Relaxed structures from a DFT study of the aqueous cleavage of the Si-Si bond of SiH(NH2)2-SiH3 (a cluster model of silicon-rich nitride) by OH⁻; 3 further explicit waters

They can include metastable forms and fragments. Learned potentials proposed many of the starting structures.

The reactants' complex (15 H, 2 N, 4 O and 2 Si atoms, charge -1, singlet), relaxed in B3LYP-D4 in a continuum of water:
23
pbc="F F F"
N -0.839 -0.397 -1.273
Si -1.817 0.528 -0.186
N -0.831 1.805 0.46
Si -2.613 -0.674 1.674
O 1.605 0.814 1.719
O 1.497 1.075 -2.237
O 1.386 -2.261 -0.208
O 2.905 -0.174 -0.372
H -0.16 -1.061 -0.879
H -1.328 -0.839 -2.052
H -2.966 0.994 -1.016
H -1.215 2.335 1.243
H -0.422 2.458 -0.212
H -3.569 -1.73 1.238
H -1.491 -1.343 2.388
H -3.319 0.199 2.655
H 0.774 1.127 1.295
H 0.63 0.667 -2.015
H 2.117 0.641 -1.574
H 1.589 -2.848 -0.951
H 2.153 0.453 0.956
H 3.866 -0.286 -0.362
H 2.046 -1.484 -0.293

The products' complex (15 H, 2 N, 4 O and 2 Si atoms, charge -1, singlet), relaxed in B3LYP-D4 in a continuum of water:
23
pbc="F F F"
N 1.023 -0.767 -2.42
Si 0.903 0.321 -1.05
N -0.397 1.369 -1.519
Si -1.019 1.789 2.422
O 0.768 -0.555 0.285
O -1.445 -1.872 0.583
O 2.433 -0.234 2.266
O -1.431 -2.229 -2.224
H 1.717 -1.512 -2.337
H 1.121 -0.337 -3.341
H 2.08 1.241 -0.936
H -0.553 2.206 -0.957
H -1.298 0.944 -1.738
H -2.009 1.213 1.481
H 0.035 2.512 1.672
H -1.713 2.746 3.323
H -0.415 0.711 3.239
H -2.109 -1.229 0.873
H -0.581 -1.337 0.497
H 3.231 -0.723 2.019
H 1.8 -0.357 1.483
H -0.582 -1.736 -2.37
H -1.56 -2.164 -1.252

An intermediate (15 H, 2 N, 4 O and 2 Si atoms, charge -1, singlet), relaxed in B3LYP-D4 in a continuum of water:
23
pbc="F F F"
N -1.202 1.235 -0.092
Si -0.559 -0.17 0.788
N 1.16 -0.643 0.72
Si -2.023 -1.376 2.219
O -0.82 -1.252 -0.654
O 0.82 2.813 -1.267
O 2.592 0.645 -1.232
O 0.676 -0.709 -2.858
H -1.578 1.979 0.496
H -1.844 1.063 -0.866
H -0.241 0.772 2.013
H 1.669 -0.501 1.592
H 1.347 -1.587 0.381
H -2.874 -2.481 1.667
H -2.986 -0.456 2.907
H -1.257 -2.012 3.342
H -1.751 -1.31 -0.911
H 0.104 2.25 -0.861
H 1.577 2.194 -1.314
H 2.105 0.198 -0.465
H 3.536 0.508 -1.069
H 1.446 -0.252 -2.465
H 0.104 -0.908 -2.069

An intermediate (15 H, 2 N, 4 O and 2 Si atoms, charge -1, singlet), relaxed in B3LYP-D4 in a continuum of water:
23
pbc="F F F"
N 1.511 -0.488 1.009
Si 0.135 -1.43 1.461
N -0.712 -1.722 -0.024
Si -1.89 2.282 1.678
O -1.008 0.651 -1.514
O 1.289 0.551 -2.988
O -0.925 -0.759 2.522
O 2.604 -1.443 -1.487
H 2.28 -1.187 -0.59
H 2.259 -0.406 1.699
H 0.662 -2.637 2.138
H -1.642 -2.135 0.062
H -0.95 -0.17 -0.953
H -3.309 2.764 1.379
H -1.433 3.526 2.438
H -1.291 2.702 0.327
H 1.023 0.303 -3.886
H 0.44 0.626 -2.48
H -1.068 1.382 -0.87
H -0.197 -2.227 -0.748
H -1.282 0.167 2.297
H 1.331 0.435 0.61
H 2.174 -0.786 -2.078
